Relaxed crystal structures

Hg3SnSe2F6 (P-3m1), relaxed in r2SCAN+rVV10:
{"group": "P-3m1", "cell": {"a": 7.742, "c": 4.57}, "sites": [["Hg", "3e", 0.5, 0, 0], ["Sn", "1b", 0, 0, 0.5], ["Se", "2d", "1/3", "2/3", 0.2383], ["F", "6i", 0.1224, 0.8776, 0.261]]}

CsSnF3 (P213), relaxed in r2SCAN+rVV10:
{"group": "P2_13", "cell": {"a": 8.011}, "sites": [["Cs", "4a", 0.0858, 0.0858, 0.0858], ["Sn", "4a", 0.3698, 0.3698, 0.3698], ["F", "12b", 0.2919, 0.579, 0.4913]]}

Cs4SnF6 (Cm), relaxed in r2SCAN+rVV10:
{"group": "Cm", "cell": {"a": 6.068, "b": 6.05, "c": 15.094, "beta": 99.25}, "sites": [["Sn", "2a", 0.02, 0, -0.022], ["F", "4b", 0.2879, 0.2528, 0.0168], ["F", "2a", 0.0812, 0, 0.1213], ["Cs", "2a", 0.5918, 0, 0.1542], ["Cs", "2a", 0.1726, 0, 0.3542], ["F", "2a", 0.6702, 0, 0.3486], ["Cs", "2a", 0.7521, 0, 0.5511], ["F", "2a", 0.249, 0, 0.545], ["Cs", "2a", 0.3323, 0, 0.7557], ["F", "2a", 0.8146, 0, 0.7365]]}

Cs3SnF5 (Pc), relaxed in r2SCAN+rVV10:
{"group": "Pc", "cell": {"a": 6.588, "b": 8.193, "c": 8.001, "beta": 86.53}, "sites": [["Cs", "2a", 0, 0.2439, 0.5], ["Cs", "2a", 0.5402, 0.9468, 0.3524], ["Cs", "2a", 0.5239, 0.5584, 0.7338], ["Sn", "2a", 0.0508, 0.2522, 0.9977], ["F", "2a", 0.5467, 0.2509, 0.5413], ["F", "2a", 0.8494, 0.1118, 0.1401], ["F", "2a", 0.0509, 0.4351, 0.1705], ["F", "2a", 0.2548, 0.1441, 0.1715], ["F", "2a", 0.772, 0.3635, 0.936]]}

Cs3SnF5 (Pc), relaxed in r2SCAN+rVV10:
{"group": "Pn", "cell": {"a": 6.982, "b": 6.995, "c": 8.681, "beta": 93.55}, "sites": [["Sn", "2a", 0.987, 0.2617, 0.971], ["Cs", "2a", -0.0033, 0.271, 0.4986], ["Cs", "2a", 0.4867, 0.2226, 0.2374], ["Cs", "2a", 0.4977, 0.2235, 0.7412], ["F", "2a", 0.055, 0.1885, 0.1956], ["F", "2a", 0.7831, 0.4442, 0.0833], ["F", "2a", 0.2264, 0.0417, 0.96], ["F", "2a", 0.1963, 0.4798, 1.0406], ["F", "2a", 0.7768, 1.027, 0.0086]]}

Cs4SnF6 (C2), relaxed in r2SCAN+rVV10:
{"group": "C2", "cell": {"a": 7.222, "b": 12.521, "c": 6.821, "beta": 102.67}, "sites": [["Sn", "2a", 0, 0.98, 0], ["Cs", "2a", 0, 0.3315, 0], ["Cs", "2b", 0, 0.5231, 0.5], ["Cs", "2b", 0, 0.1652, 0.5], ["Cs", "2b", 0, 0.8328, 0.5], ["F", "4c", 0.8058, -0.0044, 0.2252], ["F", "4c", 0.1606, 0.1011, 0.1625], ["F", "4c", 0.3054, 0.8493, 0.3181]]}

Cs3SnF5 (Cmc21), relaxed in r2SCAN+rVV10:
{"group": "Cmc2_1", "cell": {"a": 8.353, "b": 14.949, "c": 6.885}, "sites": [["Cs", "4a", 0, 0.1654, 0], ["Cs", "8b", 0.2484, 0.4229, 0.0052], ["Sn", "4a", 0, 0.3317, 0.4988], ["F", "4a", 0, 0.0051, 0.7593], ["F", "4a", 0, 0.1952, 0.4192], ["F", "4a", 0, 0.4448, 0.7007], ["F", "8b", 0.1762, 0.2871, 0.6813]]}

Cs4SnF6 (Imm2), relaxed in r2SCAN+rVV10:
{"group": "Imm2", "cell": {"a": 6.155, "b": 20.837, "c": 4.417}, "sites": [["Cs", "4d", 0, 0.1977, 0], ["Cs", "4d", 0, 0.3891, 0.0185], ["Sn", "2a", 0, 0, 0.392], ["F", "4c", 0.249, 0, 0.6988], ["F", "4d", 0, 0.1057, 0.501], ["F", "4d", 0, 0.2956, 0.5049]]}

Cs3SnF5 (Cm), relaxed in r2SCAN+rVV10:
{"group": "Cm", "cell": {"a": 7.971, "b": 8.269, "c": 6.769, "beta": 96.77}, "sites": [["Cs", "2a", 0.48, 0, 0.98], ["Cs", "4b", 0.2645, 0.2493, 0.4629], ["Sn", "2a", 0.991, 0, 0.9605], ["F", "2a", 0.511, 0, 0.4185], ["F", "4b", 0.1577, 0.185, 0.0399], ["F", "2a", 0.9807, 0, 0.2747], ["F", "2a", 0.1425, 0, 0.7164]]}

Cs4SnF6 (Imm2), relaxed in rVV10:
{"group": "Imm2", "cell": {"a": 6.225, "b": 21.443, "c": 4.25}, "sites": [["Cs", "4d", 0, 0.2007, -0.0052], ["Cs", "4d", 0, 0.3945, 0], ["Sn", "2a", 0, 0, 0.4265], ["F", "4c", 0.2505, 0, 0.7662], ["F", "4d", 0, 0.1078, 0.4994], ["F", "4d", 0, 0.2994, 0.492]]}

Cs4SnF6 (Cm), relaxed in rVV10:
{"group": "Cm", "cell": {"a": 20.567, "b": 6.136, "c": 4.317, "beta": 89.84}, "sites": [["Sn", "2a", 0.011, 0, 0.907], ["Cs", "2a", 0.1065, 0.5, 0.2966], ["Cs", "2a", 0.906, 0.5, 0.6985], ["Cs", "2a", 0.207, 0, 0.723], ["Cs", "2a", 0.81, 0, 0.2712], ["F", "4b", 0.9825, 0.2526, 0.2068], ["F", "2a", 0.1069, 0, 0.2088], ["F", "2a", 0.905, 0, 0.7854], ["F", "2a", 0.203, 0.5, 0.7872], ["F", "2a", 0.8039, 0.5, 0.2151]]}

Cs4SnF6 (Cm), relaxed in r2SCAN+rVV10:
{"group": "Cm", "cell": {"a": 19.965, "b": 6.045, "c": 4.399, "beta": 89.56}, "sites": [["Sn", "2a", 0.011, 0, 0.907], ["Cs", "2a", 0.105, 0.5, 0.2974], ["Cs", "2a", 0.9048, 0.5, 0.6869], ["Cs", "2a", 0.205, 0, 0.7198], ["Cs", "2a", 0.8108, 0, 0.2646], ["F", "4b", 0.9787, 0.247, 0.1892], ["F", "2a", 0.1029, 0, 0.2077], ["F", "2a", 0.9054, 0, 0.7782], ["F", "2a", 0.2014, 0.5, 0.7868], ["F", "2a", 0.8019, 0.5, 0.2083]]}
